Relaxed surfaces of Li6YB3O9 (P21/c)

Miller indices refer to the conventional cell with roughly a = 7.2 Å, b = 16.4 Å, c = 6.6 Å, beta = 105.3°. A slab's termination, or an adsorbate's site, needn't be the most stable one. Unless it was free, the lattice is the bulk crystal's, which may come from another functional.

A (010) slab (12 B, 24 Li, 36 O and 4 Y atoms), relaxed in r2SCAN:
76
Lattice="6.6267 0 0 -1.8902 6.9094 0 0 0 31.5158" pbc="T T F"
Li -0.799 3.109 7.945
O 1.095 3.346 8.454
Li 2.937 4.382 8.558
Li 0.659 5.689 8.593
Li 0.387 1.261 8.722
O 5.096 1.531 8.699
O 4.873 4.342 8.814
O 2.384 6.132 8.94
O -0.887 6.559 9.248
B 4.676 0.428 9.42
B 5.112 5.42 9.641
B 1.359 3.09 9.768
O 2.546 3.432 10.381
O 0.426 2.448 10.572
Y 4.779 2.889 10.699
O 4.726 0.596 10.823
Li 2.734 5.475 10.928
O 4.769 5.239 10.98
Li 0.218 0.371 11.061
Li 3.512 0.419 12.384
O 1.496 5.257 12.432
Li -0.596 5.413 12.428
O 1.38 0.539 12.546
Y 1.505 2.898 12.642
O 3.727 2.436 12.739
O -0.742 3.379 12.915
B 4.764 2.865 13.548
B 1.828 5.435 13.77
B 1.155 0.413 13.902
O 2.07 6.663 14.301
O 1.866 4.283 14.537
O -1.165 6.163 14.492
O 1.381 1.542 14.665
O 4.676 2.849 14.897
Li -0.646 4.389 14.905
Li 3.325 1.335 15.192
Li 3.698 6.584 15.254
Li 3.393 3.944 15.693
Li 1.344 2.966 15.823
Li 1.038 0.326 16.262
Li 1.412 5.574 16.324
Li 5.382 2.52 16.611
O 0.06 4.061 16.618
O 3.356 5.368 16.85
O 5.901 0.746 17.024
O 2.871 2.627 16.978
O 2.666 0.246 17.214
B 3.582 6.496 17.614
B 2.909 1.475 17.746
B -0.027 4.044 17.968
O 5.479 3.53 18.601
O 1.009 4.473 18.776
Y 3.231 4.012 18.873
O 3.357 6.37 18.97
Li 5.333 1.497 19.088
O 3.241 1.653 19.084
Li 1.225 6.49 19.132
O -0.032 1.671 20.535
Li 4.519 6.538 20.455
Li 2.002 1.435 20.588
O 0.01 6.313 20.692
Y -0.042 4.02 20.817
O 4.31 4.462 20.944
O 2.19 3.477 21.134
B 3.378 3.82 21.748
B -0.376 1.489 21.875
B 0.061 6.482 22.096
O 5.623 0.351 22.268
O 2.353 0.777 22.576
O -0.137 2.567 22.702
O -0.36 5.378 22.817
Li 4.349 5.648 22.794
Li 4.078 1.22 22.923
Li 1.8 2.527 22.958
O 3.642 3.563 23.061
Li 5.535 3.801 23.571

A (010) slab (12 B, 24 Li, 36 O and 4 Y atoms), relaxed in r2SCAN:
76
Lattice="6.6267 0 0 -1.8902 6.9094 0 0 0 30.1817" pbc="T T F"
Li 1.915 1.485 7.745
O -0.058 1.667 7.745
O 0.045 6.34 7.82
Li 4.646 6.444 7.796
O 4.359 4.485 7.901
O 2.137 3.454 8.143
Y -0.081 3.999 8.1
B 3.299 4.026 8.657
B 6.214 1.475 9.06
B 0.3 6.486 9.163
O 6.001 0.245 9.604
O 2.61 0.737 9.752
O -0.491 2.626 9.851
O 3.392 4.072 10.042
O 0.084 5.356 9.958
Li 2.125 2.553 10.115
Li 4.708 5.539 10.439
Li 4.363 0.314 10.537
Li 4.597 2.965 10.944
Li 0.058 3.938 11.149
Li 0.385 6.613 11.53
Li 0.011 1.341 11.589
Li 2.676 4.423 11.78
O 1.404 2.868 11.854
O 4.681 1.545 12.128
O 5.118 4.301 12.208
O 2.145 6.167 12.299
O -1.241 6.673 12.475
B 4.457 0.418 12.896
B 5.117 5.445 12.992
B 1.467 2.88 13.208
O 2.568 3.395 13.869
O 0.421 2.442 13.999
Y 4.809 2.907 14.123
O 4.679 0.542 14.253
O 4.802 5.257 14.329
Li 0.194 0.428 14.355
Li 2.704 5.424 14.354
Li 3.507 0.428 15.827
Li -0.61 5.424 15.828
O 1.366 0.542 15.928
O 1.489 5.257 15.853
Y 1.496 2.907 16.059
O 3.735 2.442 16.183
O -0.745 3.395 16.313
B 4.78 2.88 16.974
B 1.804 5.445 17.189
B 1.144 0.418 17.285
O 2.072 6.673 17.707
O -1.169 6.167 17.883
O 1.805 4.301 17.973
O 1.368 1.545 18.053
O 4.717 2.868 18.328
Li -0.638 4.423 18.402
Li 3.324 1.341 18.593
Li 3.699 6.613 18.652
Li 3.371 3.938 19.033
Li 1.284 2.965 19.237
Li 1.049 0.314 19.645
Li 1.394 5.539 19.743
Li 5.438 2.553 20.067
O 0.079 4.072 20.14
O 3.398 5.356 20.223
O 2.822 2.626 20.331
O 5.923 0.737 20.43
O 2.688 0.245 20.578
B 3.614 6.486 21.019
B 2.901 1.475 21.122
B -0.014 4.026 21.525
O 5.45 3.454 22.039
Y 3.232 3.999 22.082
O 1.045 4.485 22.28
Li 5.229 1.485 22.436
O 3.256 1.667 22.436
O 3.359 6.34 22.362
Li 1.332 6.444 22.386

A (10-1) slab (24 B, 48 Li, 72 O and 8 Y atoms), relaxed in r2SCAN with the first 74 atoms held:
152
Lattice="8.3771 0 0 0 16.3292 0 0 0 27.6289" pbc="T T F"
O 3.195 3.309 11.448
O 2.087 6.886 11.446
O 4.121 13.307 11.433
O 0.661 4.93 11.622
O 6.469 9.372 11.58
Li 7.885 12.971 11.622
B 0.89 6.287 11.74
Li 2.978 15.766 11.695
O 1.715 1.439 11.78
Li 1.021 8.654 11.768
Li 5.074 8.108 11.873
B 5.063 14.124 12.028
O 4.99 15.474 11.969
Y 5.118 11.267 12.055
O 8.203 7.053 12.185
Li 7.003 15.469 12.153
O 5.987 2.832 12.254
Li 2.328 12.987 12.373
Li 1.419 3.343 12.523
O 6.137 13.498 12.643
Li 5.121 0.86 12.743
O 3.921 9.277 12.711
Y 7.005 5.062 12.841
O 7.134 0.856 12.927
B 7.061 2.205 12.868
Li 7.05 8.221 13.023
Li 2.726 7.676 13.128
O 2.032 14.89 13.116
Li 0.769 0.563 13.201
B 2.857 10.042 13.156
Li 4.239 3.359 13.274
O 5.655 6.958 13.316
O 3.086 11.4 13.275
O 0.552 13.02 13.448
O 8.003 3.022 13.463
O 1.66 9.444 13.45
B 0.886 14.357 13.62
B 4.734 6.192 14.009
O 3.96 1.279 14.179
O 5.068 4.856 14.181
O 5.994 11.187 14.166
O 8.343 15.122 14.313
O 2.534 3.235 14.354
Li 4.852 8.728 14.428
Li 1.382 11.523 14.355
B 2.764 1.878 14.473
O 3.589 6.725 14.513
Li 2.895 15.84 14.501
Li 6.947 0.057 14.606
O 6.863 9.02 14.702
B 6.936 10.37 14.761
Y 6.992 13.227 14.788
O 1.7 1.112 14.918
Li 0.499 9.025 14.886
O 7.861 5.333 14.986
Li 4.201 11.507 15.106
Li 3.293 4.822 15.256
O 8.01 10.996 15.375
O 5.794 15.217 15.444
Li 6.994 7.305 15.476
Y 0.502 3.102 15.574
B 0.558 5.959 15.601
O 0.63 7.309 15.66
O 3.905 9.604 15.849
Li 0.547 16.272 15.756
Li 4.599 0.489 15.861
Li 2.642 7.601 15.934
B 4.73 14.452 15.889
O 7.528 1.207 16.049
Li 6.112 4.806 16.007
O 4.959 13.094 16.007
O 1.5 5.143 16.196
O 2.426 11.473 16.181
O 3.534 15.05 16.183
Li 5.65 0.206 7.644
O 6.57 14.972 7.669
B 5.446 14.397 8.106
O 5.217 13.064 8.293
O 4.345 15.237 8.509
O 2.358 11.323 8.738
Li 7.843 15.555 8.793
O 0.025 0.995 8.94
Li 2.921 0.052 8.997
O 6.008 1.306 9.066
B 7.344 1.805 9.069
O 3.142 9.039 9.12
B 3.219 10.371 9.207
Li 5.983 11.74 9.166
O 7.341 3.154 9.32
Y 3.294 13.213 9.363
Li 4.914 9.021 9.545
O 4.17 5.264 9.683
Li 3.158 7.358 9.781
Li 0.813 11.27 9.788
O 4.388 10.904 9.899
O 2.001 15.139 9.979
Y 5.207 3.159 10.134
Li 7.993 4.575 10.053
B 5.246 5.974 10.143
O 5.324 7.334 10.142
Li 5.056 16.31 10.06
O 3.663 1.274 10.373
O 0.121 9.546 10.395
Li 0.749 0.407 10.497
B 0.989 14.348 10.503
Li 7.228 7.841 10.59
O 6.289 5.229 10.704
O 7.083 11.476 10.708
O 1.268 13.01 10.659
O 8.159 14.909 10.809
Li 2.71 5.008 10.898
B 7.4 10.14 10.889
B 2.817 1.992 11.199
B 2.804 10.157 16.43
B 6.598 1.975 16.74
Li 2.91 13.173 16.731
O 5.838 6.745 16.82
O 6.914 3.311 16.921
O 7.709 13.394 16.925
O 4.352 4.846 16.97
Li 6.769 16.006 17.039
B 4.632 6.183 17.126
Li 4.872 8.571 17.132
O 5.499 1.381 17.234
O 1.957 9.439 17.256
Y 0.413 11.324 17.495
B 0.374 14.139 17.486
O 0.296 15.498 17.487
O 3.619 6.974 17.65
Li 0.564 8.145 17.569
Li 6.004 12.74 17.576
O 1.233 2.74 17.73
Li 4.807 3.105 17.841
Li 2.462 15.523 17.848
O 1.451 13.428 17.946
Li 0.706 0.857 18.084
Y 2.327 5.049 18.265
O 6.656 11.319 18.308
B 2.401 2.206 18.422
O 2.478 0.875 18.508
Li 8.015 3.575 18.463
Li 2.699 8.217 18.632
O 7.99 9.471 18.563
B 6.654 9.97 18.56
O 5.595 9.159 18.689
Li 6.155 7.391 18.836
O 3.262 3.159 18.891
O 1.275 7.072 19.12
O 0.404 4.899 19.336
B 0.174 6.232 19.522
O 7.428 6.808 19.96
Li 8.348 8.371 19.984
